Relaxed structures from a DFT study of Cd substituting for Al at the Σ5 (210)[001] symmetric tilt grain boundary in fcc Al; one Cd atom per 0.18 nm² of boundary, pulled along its normal at 0 K with the lateral lattice held, 32-site bicrystal 4.0 Å across at its narrowest with boundaries 15 Å apart

They can include metastable forms, forms that only their symmetry keeps from distorting, and reference structures, such as a clean host or a free molecule. Many lattices were held, and may come from another functional. Learned potentials proposed many of the starting structures, and made any amorphous part.

A periodic cell (30 Al and 2 Cd atoms), relaxed in r2SCAN with the lattice held, which leaves a compressive stress of 3.1 GPa along z:
32
Lattice="3.9887 0 0 -1.9943 4.4595 0 0 0 29.5203" pbc="T T T"
Cd 1.995 1.015 0.008
Al 1.995 3.645 1.317
Al 0.001 1.851 2.122
Al 1.996 0.065 2.976
Al 1.996 2.713 3.895
Al 0.002 0.928 4.752
Al 0.002 3.598 5.626
Al 1.996 1.797 6.503
Al 0.001 0.002 7.387
Al 0 2.666 8.272
Al 1.993 0.865 9.149
Al 1.994 3.535 10.022
Al -0.001 1.749 10.879
Al -0.001 4.397 11.799
Al 1.993 2.611 12.653
Al -0.001 0.818 13.458
Cd -0.01 3.448 14.766
Al -0.006 0.82 16.078
Al 1.988 2.614 16.882
Al -0.006 4.399 17.736
Al -0.006 1.751 18.655
Al 1.989 3.536 19.512
Al 1.988 0.866 20.386
Al -0.005 2.667 21.263
Al 3.985 0.002 22.147
Al 1.992 1.797 23.032
Al -0.002 3.597 23.909
Al -0.002 0.927 24.783
Al 1.993 2.712 25.639
Al 1.993 0.064 26.559
Al -0.001 1.849 27.413
Al 1.993 3.643 28.217

A periodic cell (30 Al and 2 Cd atoms), relaxed in r2SCAN with the lattice held, which leaves a tensile stress of 0.8 GPa along z:
32
Lattice="3.9887 0 0 -1.9943 4.4595 0 0 0 30.4059" pbc="T T T"
Cd 1.993 0.985 0.008
Al 1.992 3.608 1.359
Al -0.003 1.806 2.225
Al 1.992 0.022 3.092
Al 1.993 2.685 4.022
Al -0.001 0.906 4.914
Al -0.001 3.583 5.803
Al 1.993 1.789 6.696
Al 3.987 0 7.608
Al -0.002 2.67 8.519
Al 1.992 0.876 9.412
Al 1.992 3.553 10.301
Al -0.002 1.773 11.194
Al -0.002 4.437 12.122
Al 1.992 2.652 12.992
Al -0.002 0.848 13.858
Cd -0.004 3.47 15.209
Al -0.001 0.848 16.561
Al 1.994 2.651 17.428
Al 0 4.435 18.295
Al 0 1.772 19.225
Al 1.993 3.551 20.117
Al 1.994 0.875 21.006
Al -0.001 2.668 21.9
Al 1.994 4.457 22.811
Al 1.994 1.787 23.722
Al 0 3.581 24.616
Al -0.001 0.904 25.505
Al 1.993 2.683 26.398
Al 1.992 0.02 27.327
Al -0.002 1.804 28.195
Al 1.992 3.607 29.062

A periodic cell (30 Al and 2 Cd atoms), relaxed in r2SCAN with the lattice held, which leaves a tensile stress of 3.8 GPa along z:
32
Lattice="3.9887 0 0 -1.9943 4.4595 0 0 0 31.2915" pbc="T T T"
Cd 1.997 0.994 0.004
Al 1.995 3.609 1.407
Al -0.001 1.796 2.332
Al 1.994 0.008 3.218
Al 1.994 2.683 4.155
Al 0 0.906 5.077
Al 0 3.585 5.983
Al 1.995 1.796 6.894
Al 0.001 0.007 7.827
Al 0.002 2.678 8.761
Al 1.997 0.889 9.671
Al 1.997 3.568 10.577
Al 0.003 1.79 11.499
Al 1.997 0.005 12.437
Al 1.997 2.677 13.323
Al 0.001 0.864 14.248
Cd -0.003 3.476 15.65
Al -0.002 0.863 17.054
Al 1.994 2.676 17.978
Al 1.993 0.004 18.865
Al -0.001 1.789 19.802
Al 1.993 3.567 20.724
Al 1.993 0.887 21.63
Al -0.002 2.676 22.54
Al -0.002 0.005 23.473
Al 1.991 1.794 24.407
Al -0.003 3.583 25.316
Al -0.003 0.904 26.224
Al 1.991 2.682 27.144
Al 1.991 0.007 28.082
Al -0.004 1.795 28.969
Al 1.992 3.607 29.893

A periodic cell (30 Al and 2 Cd atoms), relaxed in r2SCAN with the lattice held, which leaves a tensile stress of 6.0 GPa along z:
32
Lattice="3.9887 0 0 -1.9943 4.4595 0 0 0 32.1771" pbc="T T T"
Cd 2.001 1.005 0.001
Al 1.998 3.612 1.466
Al 0.001 1.79 2.445
Al 0.002 4.456 3.352
Al 1.995 2.68 4.299
Al 0.002 0.904 5.247
Al 0.002 3.585 6.169
Al 1.996 1.798 7.096
Al 0.003 0.009 8.047
Al 0.004 2.678 8.997
Al 1.999 0.891 9.924
Al 1.999 3.572 10.846
Al 0.006 1.796 11.794
Al 1.999 0.02 12.741
Al 2 2.687 13.649
Al 0.002 0.864 14.628
Cd -0.004 3.47 16.091
Al 0 0.864 17.555
Al 1.997 2.686 18.534
Al 1.996 0.019 19.441
Al 0.002 1.795 20.388
Al 1.996 3.57 21.336
Al 1.996 0.889 22.258
Al 0.001 2.677 23.184
Al 0 0.007 24.135
Al 1.993 1.797 25.086
Al -0.001 3.585 26.012
Al -0.002 0.904 26.935
Al 1.992 2.679 27.882
Al -0.001 4.456 28.829
Al -0.002 1.789 29.736
Al 1.995 3.611 30.716

A periodic cell (30 Al and 2 Cd atoms), relaxed in r2SCAN with the lattice held, which leaves a tensile stress of 7.5 GPa along z:
32
Lattice="3.9887 0 0 -1.9943 4.4595 0 0 0 33.0627" pbc="T T T"
Cd 2.017 1.036 0
Al 2.01 3.624 1.547
Al 0.011 1.792 2.562
Al 0.012 4.451 3.499
Al 2.005 2.677 4.45
Al 0.01 0.906 5.423
Al 0.009 3.586 6.358
Al 2.002 1.797 7.3
Al 0.007 0.004 8.264
Al 0.006 2.671 9.229
Al 1.999 0.883 10.171
Al 1.998 3.563 11.106
Al 0.004 1.792 12.079
Al 1.996 0.017 13.03
Al 1.996 2.676 13.967
Al -0.004 0.845 14.983
Cd -0.015 3.437 16.531
Al -0.005 0.845 18.08
Al 1.994 2.677 19.094
Al 1.994 0.019 20.032
Al 0.001 1.793 20.983
Al 1.996 3.565 21.956
Al 1.996 0.885 22.891
Al 0.003 2.673 23.833
Al 0.004 0.007 24.797
Al 1.999 1.8 25.762
Al 0.005 3.588 26.703
Al 0.005 0.907 27.637
Al 1.999 2.678 28.61
Al 0.006 4.453 29.562
Al 0.005 1.794 30.5
Al 2.005 3.626 31.513

A periodic cell (30 Al and 2 Cd atoms), relaxed in r2SCAN with the lattice held, which leaves a tensile stress of 7.9 GPa along z:
32
Lattice="3.9887 0 0 -1.9943 4.4595 0 0 0 33.5055" pbc="T T T"
Cd 2.018 1.045 0.001
Al 2.009 3.627 1.612
Al 0.01 1.794 2.636
Al 0.011 4.451 3.587
Al 2.005 2.676 4.54
Al 0.011 0.908 5.522
Al 0.011 3.587 6.462
Al 2.005 1.799 7.412
Al 0.011 0.005 8.379
Al 0.011 2.671 9.347
Al 2.004 0.884 10.294
Al 2.005 3.563 11.235
Al 0.009 1.794 12.217
Al 2.004 0.02 13.165
Al 2.004 2.677 14.124
Al 0.006 0.843 15.143
Cd -0.007 3.428 16.758
Al -0.006 0.845 18.365
Al 1.994 2.68 19.387
Al 1.992 0.023 20.341
Al -0.001 1.797 21.291
Al 1.993 3.567 22.276
Al 1.994 0.888 23.214
Al 0 2.676 24.164
Al 0 0.01 25.13
Al 1.995 1.803 26.098
Al 0.002 3.591 27.046
Al 0.001 0.911 27.985
Al 1.996 2.68 28.968
Al 0.002 4.454 29.918
Al 0.001 1.797 30.874
Al 2 3.632 31.895

A periodic cell (30 Al and 2 Cd atoms), relaxed in r2SCAN with the lattice held, which leaves a tensile stress of 7.9 GPa along z:
32
Lattice="3.9887 0 0 -1.9943 4.4595 0 0 0 33.7269" pbc="T T T"
Cd 2.031 1.061 0.005
Al 2.006 3.627 1.674
Al 0.007 1.794 2.682
Al 0.008 4.453 3.648
Al 2.002 2.678 4.591
Al 0.009 0.913 5.576
Al 0.009 3.591 6.515
Al 2.003 1.803 7.466
Al 0.008 0.009 8.433
Al 0.008 2.673 9.4
Al 2.002 0.886 10.351
Al 2.002 3.564 11.289
Al 0.008 1.798 12.274
Al 2.002 0.024 13.218
Al 2.002 2.682 14.184
Al 0.002 0.848 15.19
Cd -0.014 3.408 16.86
Al 0.001 0.836 18.532
Al 2.001 2.67 19.543
Al 1.999 0.013 20.508
Al 0.005 1.788 21.453
Al 1.999 3.555 22.44
Al 2 0.878 23.378
Al 0.006 2.666 24.329
Al 0.006 0.003 25.297
Al 2.001 1.799 26.266
Al 0.007 3.587 27.216
Al 0.007 0.909 28.154
Al 2.002 2.676 29.141
Al 0.007 4.451 30.085
Al 0.007 1.793 31.051
Al 2.006 3.628 32.06

A periodic cell (30 Al and 2 Cd atoms), relaxed in PBEsol with the lattice held, which leaves a compressive stress of 2.0 GPa along z:
32
Lattice="4.0162 0 0 -2.0081 4.4903 0 0 0 29.7243" pbc="T T T"
Cd 2.012 0.993 0
Al 2.005 3.653 1.307
Al -0.002 1.851 2.08
Al 2.005 0.059 2.971
Al 2.006 2.722 3.901
Al -0.003 0.929 4.763
Al -0.003 3.617 5.649
Al 2.004 1.805 6.535
Al 4.012 0.001 7.429
Al -0.005 2.687 8.323
Al 2.002 0.874 9.21
Al 2.003 3.562 10.096
Al -0.006 1.77 10.958
Al -0.005 4.432 11.887
Al 2.003 2.639 12.779
Al -0.005 0.836 13.552
Cd -0.004 3.489 14.861
Al -0.004 0.83 16.17
Al 2.004 2.633 16.942
Al -0.004 4.425 17.834
Al -0.004 1.763 18.763
Al 2.005 3.555 19.625
Al 2.005 0.867 20.511
Al -0.002 2.679 21.397
Al 2.007 4.484 22.291
Al 2.008 1.799 23.185
Al 0.002 3.611 24.072
Al 0.001 0.923 24.958
Al 2.01 2.715 25.82
Al 2.011 0.053 26.749
Al 0.003 1.846 27.641
Al 2.011 3.649 28.413

A periodic cell (30 Al and 2 Cd atoms), relaxed in PBEsol with the lattice held, which leaves a tensile stress of 1.3 GPa along z:
32
Lattice="4.0162 0 0 -2.0081 4.4903 0 0 0 30.616" pbc="T T T"
Cd 2.004 0.967 -0.001
Al 2.003 3.615 1.345
Al -0.005 1.805 2.182
Al 2.003 0.014 3.084
Al 2.004 2.693 4.026
Al -0.005 0.905 4.925
Al -0.004 3.602 5.827
Al 2.003 1.797 6.731
Al 2.003 4.488 7.653
Al -0.005 2.688 8.574
Al 2.003 0.884 9.478
Al 2.003 3.58 10.381
Al -0.005 1.792 11.28
Al -0.005 4.471 12.221
Al 2.003 2.681 13.123
Al -0.006 0.871 13.96
Cd -0.01 3.524 15.307
Al -0.015 0.872 16.653
Al 1.994 2.682 17.491
Al -0.015 4.472 18.392
Al -0.014 1.793 19.333
Al 1.994 3.581 20.233
Al 1.994 0.885 21.135
Al -0.014 2.69 22.038
Al 4.003 0 22.961
Al 1.995 1.8 23.883
Al -0.012 3.605 24.786
Al -0.012 0.909 25.688
Al 1.996 2.697 26.588
Al 1.996 0.019 27.529
Al -0.011 1.809 28.43
Al 1.997 3.619 29.268

A periodic cell (30 Al and 2 Cd atoms), relaxed in PBEsol with the lattice held, which leaves a tensile stress of 3.9 GPa along z:
32
Lattice="4.0162 0 0 -2.0081 4.4903 0 0 0 31.5077" pbc="T T T"
Cd 2 0.966 0.002
Al 1.998 3.609 1.391
Al -0.012 1.791 2.292
Al -0.012 4.487 3.207
Al 1.996 2.688 4.16
Al -0.012 0.9 5.091
Al -0.012 3.599 6.011
Al 1.996 1.798 6.933
Al 1.997 4.488 7.878
Al -0.01 2.687 8.824
Al 1.998 0.886 9.745
Al 1.998 3.585 10.667
Al -0.01 1.797 11.596
Al -0.01 4.487 12.549
Al 1.998 2.693 13.464
Al -0.012 0.874 14.366
Cd -0.019 3.518 15.755
Al -0.012 0.875 17.145
Al 1.998 2.694 18.047
Al -0.01 4.488 18.961
Al -0.01 1.798 19.914
Al 1.998 3.585 20.844
Al 1.998 0.887 21.765
Al -0.01 2.688 22.687
Al 1.998 4.488 23.633
Al 1.997 1.798 24.577
Al -0.011 3.599 25.5
Al -0.011 0.901 26.42
Al 1.996 2.688 27.351
Al -0.012 4.487 28.303
Al -0.012 1.79 29.218
Al 1.998 3.609 30.119

A periodic cell (30 Al and 2 Cd atoms), relaxed in PBEsol with the lattice held, which leaves a tensile stress of 5.7 GPa along z:
32
Lattice="4.0162 0 0 -2.0081 4.4903 0 0 0 32.3994" pbc="T T T"
Al 1.994 3.615 1.429
Al -0.016 1.788 2.386
Al -0.015 4.477 3.321
Al 1.993 2.686 4.287
Al -0.014 0.898 5.249
Al -0.014 3.597 6.186
Al 1.995 1.796 7.13
Al 1.995 4.484 8.095
Al -0.012 2.682 9.061
Al 1.996 0.881 10.004
Al 1.997 3.579 10.941
Al -0.01 1.792 11.903
Al 1.997 0 12.869
Al 1.999 2.69 13.804
Al -0.012 0.863 14.761
Cd -0.016 3.501 16.194
Al -0.01 0.864 17.629
Al 2.001 2.69 18.587
Al 1.999 0.001 19.52
Al -0.008 1.792 20.487
Al 1.999 3.58 21.447
Al 1.998 0.882 22.386
Al -0.01 2.682 23.329
Al 1.996 4.485 24.294
Al 1.995 1.797 25.261
Al -0.013 3.597 26.203
Al -0.014 0.899 27.142
Al 1.993 2.686 28.102
Al -0.015 4.478 29.069
Al -0.016 1.788 30.002
Al 1.996 3.615 30.96
Cd 2.004 0.977 32.392

A periodic cell (30 Al and 2 Cd atoms), relaxed in PBEsol with the lattice held, which leaves a tensile stress of 7.3 GPa along z:
32
Lattice="4.0162 0 0 -2.0081 4.4903 0 0 0 33.2912" pbc="T T T"
Cd 2.011 1.008 -0.003
Al 2.005 3.643 1.475
Al -0.007 1.808 2.483
Al -0.005 4.489 3.439
Al 2.002 2.698 4.423
Al -0.005 0.91 5.412
Al -0.005 3.607 6.368
Al 2.002 1.803 7.331
Al 2.002 4.488 8.313
Al -0.006 2.682 9.297
Al 2.001 0.879 10.258
Al 2.001 3.575 11.215
Al -0.007 1.787 12.205
Al -0.008 4.486 13.188
Al 2.002 2.676 14.145
Al -0.01 0.84 15.154
Cd -0.013 3.474 16.637
Al -0.013 0.839 18.119
Al 1.998 2.675 19.128
Al -0.012 4.484 20.085
Al -0.012 1.784 21.069
Al 1.996 3.572 22.058
Al 1.996 0.876 23.014
Al -0.012 2.678 23.977
Al 1.996 4.484 24.959
Al 1.997 1.798 25.942
Al -0.011 3.602 26.904
Al -0.011 0.906 27.862
Al 1.997 2.694 28.85
Al -0.01 4.485 29.834
Al -0.011 1.805 30.792
Al 2.001 3.64 31.799

A periodic cell (30 Al and 2 Cd atoms), relaxed in PBEsol with the lattice held, which leaves a tensile stress of 8.1 GPa along z:
32
Lattice="4.0162 0 0 -2.0081 4.4903 0 0 0 34.1829" pbc="T T T"
Al 2.004 3.667 1.528
Al -0.008 1.823 2.585
Al 2.001 0.004 3.57
Al 2.002 2.701 4.567
Al -0.006 0.911 5.581
Al -0.007 3.604 6.559
Al 2.002 1.801 7.537
Al 2.001 4.485 8.533
Al -0.007 2.68 9.527
Al 2.002 0.876 10.506
Al 2.001 3.569 11.483
Al -0.007 1.778 12.498
Al -0.007 4.476 13.497
Al 2.003 2.657 14.477
Al -0.008 0.812 15.536
Cd -0.011 3.437 17.07
Al -0.009 0.808 18.618
Al 2.003 2.652 19.676
Al -0.007 4.47 20.66
Al -0.008 1.773 21.658
Al 2.001 3.563 22.671
Al 2.001 0.87 23.65
Al -0.007 2.673 24.627
Al 2.002 4.478 25.622
Al 2.002 1.793 26.616
Al -0.006 3.597 27.595
Al -0.006 0.903 28.572
Al 2.002 2.694 29.587
Al -0.008 4.487 30.585
Al -0.009 1.815 31.568
Al 2.004 3.66 32.626
Cd 2.018 1.038 34.169

A periodic cell (30 Al and 2 Cd atoms), relaxed in PBEsol with the lattice held, which leaves a tensile stress of 8.7 GPa along z:
32
Lattice="4.0162 0 0 -2.0081 4.4903 0 0 0 35.0746" pbc="T T T"
Al 2.003 3.668 1.628
Al -0.008 1.821 2.72
Al -0.006 4.489 3.729
Al 2.002 2.694 4.732
Al -0.007 0.905 5.764
Al -0.008 3.595 6.76
Al 2 1.794 7.759
Al 1.999 4.48 8.76
Al -0.008 2.676 9.767
Al 2.001 0.875 10.762
Al 2.001 3.566 11.757
Al -0.008 1.777 12.791
Al -0.007 4.472 13.793
Al 2.001 2.651 14.801
Al -0.009 0.803 15.894
Cd -0.019 3.419 17.52
Al -0.012 0.803 19.149
Al 1.997 2.65 20.242
Al -0.012 4.473 21.25
Al -0.013 1.777 22.256
Al 1.996 3.565 23.286
Al 1.996 0.873 24.281
Al -0.013 2.674 25.28
Al 1.995 4.477 26.284
Al 1.995 1.79 27.286
Al -0.014 3.591 28.283
Al -0.013 0.901 29.278
Al 1.996 2.69 30.314
Al -0.013 4.485 31.313
Al -0.013 1.817 32.323
Al 1.997 3.666 33.415
Cd 2.007 1.053 35.051

A periodic cell (30 Al and 2 Cd atoms), relaxed in RPBE with the lattice held, which leaves a compressive stress of 2.4 GPa along z:
32
Lattice="4.063 0 0 -2.0315 4.5425 0 0 0 30.0702" pbc="T T T"
Cd 2.03 1.012 0.003
Al 2.024 3.696 1.34
Al -0.007 1.873 2.151
Al 2.024 0.055 3.031
Al 2.024 2.75 3.967
Al -0.007 0.935 4.84
Al -0.007 3.655 5.728
Al 2.025 1.822 6.621
Al 2.024 4.537 7.521
Al -0.008 2.71 8.422
Al 2.023 0.877 9.314
Al 2.024 3.597 10.203
Al -0.008 1.782 11.076
Al -0.008 4.477 12.012
Al 2.024 2.659 12.892
Al -0.007 0.836 13.703
Cd -0.006 3.52 15.039
Al -0.001 0.835 16.375
Al 2.029 2.659 17.185
Al -0.001 4.478 18.066
Al -0.002 1.782 19.001
Al 2.03 3.598 19.875
Al 2.03 0.877 20.763
Al -0.001 2.71 21.655
Al 2.031 4.538 22.556
Al 2.032 1.822 23.457
Al 0.001 3.655 24.349
Al 0.001 0.935 25.237
Al 2.032 2.75 26.111
Al 2.033 0.054 27.047
Al 0.001 1.872 27.926
Al 2.032 3.695 28.737

A periodic cell (30 Al and 2 Cd atoms), relaxed in RPBE with the lattice held, which leaves a tensile stress of 0.6 GPa along z:
32
Lattice="4.063 0 0 -2.0315 4.5425 0 0 0 30.9723" pbc="T T T"
Cd 2.027 0.979 0.003
Al 2.029 3.66 1.383
Al -0.003 1.829 2.257
Al 2.028 0.014 3.148
Al 2.028 2.726 4.096
Al -0.004 0.915 5.006
Al -0.005 3.643 5.911
Al 2.026 1.817 6.819
Al 2.025 4.537 7.747
Al -0.007 2.714 8.675
Al 2.024 0.888 9.583
Al 2.024 3.615 10.488
Al -0.008 1.805 11.397
Al -0.008 4.515 12.345
Al 2.024 2.699 13.237
Al -0.009 0.868 14.11
Cd -0.007 3.546 15.492
Al -0.008 0.866 16.869
Al 2.025 2.697 17.745
Al -0.007 4.512 18.634
Al -0.007 1.801 19.583
Al 2.025 3.612 20.492
Al 2.026 0.884 21.397
Al -0.005 2.711 22.305
Al 2.027 4.535 23.233
Al 2.027 1.815 24.16
Al -0.003 3.641 25.068
Al -0.003 0.914 25.973
Al 2.029 2.724 26.883
Al 2.029 0.013 27.83
Al -0.003 1.829 28.722
Al 2.03 3.659 29.596

A periodic cell (30 Al and 2 Cd atoms), relaxed in RPBE with the lattice held, which leaves a tensile stress of 2.9 GPa along z:
32
Lattice="4.063 0 0 -2.0315 4.5425 0 0 0 31.8744" pbc="T T T"
Cd 2.038 0.972 -0.001
Al 2.033 3.645 1.431
Al -0.001 1.807 2.366
Al 0 4.532 3.271
Al 2.031 2.713 4.23
Al -0.001 0.904 5.169
Al -0.001 3.634 6.092
Al 2.03 1.813 7.018
Al 2.031 4.532 7.968
Al 0 2.708 8.919
Al 2.031 0.886 9.846
Al 2.031 3.616 10.768
Al 0 1.806 11.707
Al 0 4.529 12.667
Al 2.032 2.712 13.571
Al -0.002 0.874 14.505
Cd -0.005 3.544 15.938
Al -0.005 0.873 17.369
Al 2.029 2.711 18.303
Al -0.003 4.529 19.206
Al -0.002 1.806 20.167
Al 2.03 3.616 21.105
Al 2.03 0.885 22.027
Al -0.001 2.708 22.954
Al 2.03 4.532 23.905
Al 2.029 1.813 24.855
Al -0.003 3.635 25.782
Al -0.003 0.905 26.704
Al 2.029 2.714 27.643
Al -0.002 4.533 28.602
Al -0.003 1.808 29.507
Al 2.031 3.645 30.441

A periodic cell (30 Al and 2 Cd atoms), relaxed in RPBE with the lattice held, which leaves a tensile stress of 4.6 GPa along z:
32
Lattice="4.063 0 0 -2.0315 4.5425 0 0 0 32.7765" pbc="T T T"
Cd 2.039 0.986 -0.002
Al 2.032 3.651 1.497
Al -0.003 1.806 2.484
Al -0.002 4.526 3.407
Al 2.029 2.716 4.377
Al -0.002 0.908 5.342
Al -0.002 3.639 6.28
Al 2.03 1.817 7.225
Al 2.031 4.533 8.194
Al 0 2.707 9.164
Al 2.031 0.884 10.109
Al 2.031 3.615 11.047
Al 0 1.807 12.013
Al 0 4.538 12.981
Al 2.032 2.716 13.906
Al -0.002 0.87 14.891
Cd -0.004 3.534 16.389
Al -0.006 0.87 17.886
Al 2.028 2.715 18.871
Al -0.005 4.538 19.795
Al -0.004 1.806 20.764
Al 2.027 3.614 21.729
Al 2.027 0.883 22.668
Al -0.004 2.706 23.613
Al 2.028 4.531 24.582
Al 2.027 1.815 25.552
Al -0.004 3.637 26.497
Al -0.004 0.906 27.435
Al 2.027 2.714 28.401
Al -0.004 4.525 29.369
Al -0.005 1.805 30.293
Al 2.03 3.651 31.279

A periodic cell (30 Al and 2 Cd atoms), relaxed in RPBE with the lattice held, which leaves a tensile stress of 5.9 GPa along z:
32
Lattice="4.063 0 0 -2.0315 4.5425 0 0 0 33.6786" pbc="T T T"
Cd 2.033 1.006 0
Al 2.03 3.664 1.587
Al -0.005 1.813 2.602
Al -0.003 4.529 3.553
Al 2.028 2.72 4.529
Al -0.003 0.916 5.518
Al -0.003 3.646 6.47
Al 2.028 1.822 7.431
Al 2.028 4.536 8.417
Al -0.004 2.707 9.401
Al 2.027 0.884 10.363
Al 2.028 3.614 11.315
Al -0.003 1.81 12.303
Al 2.028 0.001 13.28
Al 2.03 2.718 14.231
Al -0.006 0.866 15.246
Cd -0.015 3.526 16.839
Al -0.009 0.866 18.429
Al 2.026 2.717 19.443
Al 2.024 0 20.395
Al -0.007 1.809 21.371
Al 2.024 3.613 22.359
Al 2.024 0.884 23.312
Al -0.007 2.707 24.272
Al 2.024 4.536 25.258
Al 2.024 1.822 26.242
Al -0.008 3.645 27.204
Al -0.008 0.916 28.156
Al 2.023 2.72 29.144
Al -0.008 4.53 30.121
Al -0.01 1.813 31.07
Al 2.026 3.665 32.086

A periodic cell (30 Al and 2 Cd atoms), relaxed in RPBE with the lattice held, which leaves a tensile stress of 6.1 GPa along z:
32
Lattice="4.063 0 0 -2.0315 4.5425 0 0 0 34.1296" pbc="T T T"
Cd 2.035 1.02 0.002
Al 2.027 3.667 1.67
Al -0.008 1.814 2.68
Al -0.007 4.531 3.65
Al 2.025 2.722 4.622
Al -0.006 0.92 5.619
Al -0.006 3.648 6.573
Al 2.026 1.824 7.541
Al 2.026 4.536 8.531
Al -0.006 2.705 9.518
Al 2.025 0.881 10.488
Al 2.026 3.609 11.441
Al -0.005 1.807 12.439
Al -0.005 4.541 13.411
Al 2.029 2.716 14.382
Al -0.007 0.863 15.39
Cd -0.006 3.514 17.067
Al -0.006 0.864 18.742
Al 2.029 2.716 19.752
Al -0.005 4.541 20.721
Al -0.004 1.808 21.693
Al 2.027 3.608 22.691
Al 2.027 0.88 23.644
Al -0.004 2.704 24.614
Al 2.028 4.536 25.601
Al 2.028 1.824 26.59
Al -0.003 3.648 27.558
Al -0.003 0.92 28.513
Al 2.028 2.722 29.511
Al -0.003 4.53 30.481
Al -0.005 1.813 31.452
Al 2.031 3.666 32.46

A periodic cell (30 Al and 2 Cd atoms), relaxed in RPBE with the lattice held, which leaves a tensile stress of 6.1 GPa along z:
32
Lattice="4.063 0 0 -2.0315 4.5425 0 0 0 34.3552" pbc="T T T"
Cd 2.021 1.022 0.002
Al 2.027 3.663 1.758
Al -0.008 1.813 2.749
Al -0.005 4.534 3.729
Al 2.026 2.725 4.693
Al -0.004 0.928 5.692
Al -0.004 3.655 6.643
Al 2.028 1.832 7.614
Al 4.059 0 8.601
Al -0.004 2.71 9.589
Al 2.028 0.886 10.558
Al 2.027 3.613 11.511
Al -0.003 1.815 12.509
Al 2.028 0.006 13.473
Al 2.03 2.726 14.455
Al -0.005 0.875 15.445
Cd -0.008 3.52 17.182
Al -0.01 0.871 18.921
Al 2.025 2.722 19.911
Al 2.023 0.002 20.895
Al -0.009 1.812 21.857
Al 2.022 3.609 22.857
Al 2.022 0.883 23.81
Al -0.009 2.706 24.779
Al 2.022 4.538 25.767
Al 2.023 1.827 26.752
Al -0.008 3.65 27.726
Al -0.009 0.924 28.675
Al 2.022 2.722 29.675
Al -0.009 4.532 30.64
Al -0.011 1.811 31.621
Al 2.024 3.661 32.61
